Relaxed structures: I4/m XeIF7(001) on I4/mmm Ca2ZnN2(001)

1 cell of XeIF7(001) on 4 of Ca2ZnN2(001), with [010] along [010]; the film is strained by −3.9% and −3.9% in the plane and +2.9% along its normal. The learned potential PET-MAD placed the film on the substrate, for up to three pairs of terminations. DFT then relaxed up to 6 Å on each side of the interface, with the rest of the substrate held and the rest of the film rigid, and the same atoms of each slab alone.

The strained slab of I4/m XeIF7(001) alone (56 F, 8 I and 8 Xe atoms), relaxed in r2SCAN+rVV10:
72
Lattice="7.1265 0 0 0 7.1265 0 0 0 38.4" pbc="T T F"
F 3.502 5.259 6.887
F 2.962 3.451 8.44
F 5.307 4.711 8.435
F 1.697 5.803 8.439
F 4.043 7.067 8.443
I 3.502 5.259 8.714
Xe 3.502 1.697 11.046
F 4.332 3.54 11.053
F 1.772 4.418 11.07
Xe 7.061 5.258 11.063
F 5.223 6.098 11.064
F 2.667 6.983 11.062
F 7.061 1.695 12.383
I 3.503 5.254 13.298
F 3.039 3.448 13.633
F 5.315 4.795 13.615
F 1.698 5.718 13.638
F 3.962 7.061 13.639
F 1.744 1.227 13.914
F 5.253 2.162 13.909
F 0.402 3.503 13.908
F 6.599 7.013 13.915
I 7.062 1.696 14.245
F 3.513 5.252 15.154
F 0.669 0.008 16.484
F 5.381 0.924 16.465
Xe 3.51 1.705 16.469
F 1.646 2.491 16.466
F 6.356 3.379 16.488
Xe 7.077 5.254 16.49
F 3.542 5.239 17.816
I 7.06 1.691 18.727
F 1.73 1.141 19.058
F 5.27 2.258 19.064
F 0.507 3.48 19.07
F 6.485 7.025 19.075
F 2.915 3.473 19.322
F 5.291 4.694 19.341
F 1.706 5.832 19.341
F 4.083 7.049 19.335
I 3.499 5.26 19.665
F 7.077 1.688 20.574
Xe 3.514 1.691 21.91
F 4.232 3.571 21.904
F 1.817 4.488 21.885
Xe 7.074 5.269 21.889
F 5.209 6.055 21.886
F 2.793 6.942 21.908
F 7.106 1.676 23.236
I 3.496 5.254 24.147
F 3.017 3.437 24.482
F 5.318 4.789 24.454
F 1.682 5.725 24.472
F 3.966 7.066 24.49
F 1.773 1.226 24.817
F 5.254 2.147 24.768
F 0.405 3.509 24.771
F 6.605 7 24.792
I 7.073 1.691 25.104
F 3.507 5.25 26.025
F 5.354 0.845 27.369
Xe 3.519 1.698 27.354
F 1.681 2.545 27.367
F 6.236 3.419 27.366
Xe 7.08 5.257 27.354
F 0.802 7.091 27.365
I 7.077 1.686 29.727
F 1.781 1.177 29.99
F 5.255 2.205 30.017
F 0.464 3.51 30.002
F 6.561 6.989 30.02
F 7.092 1.688 31.579
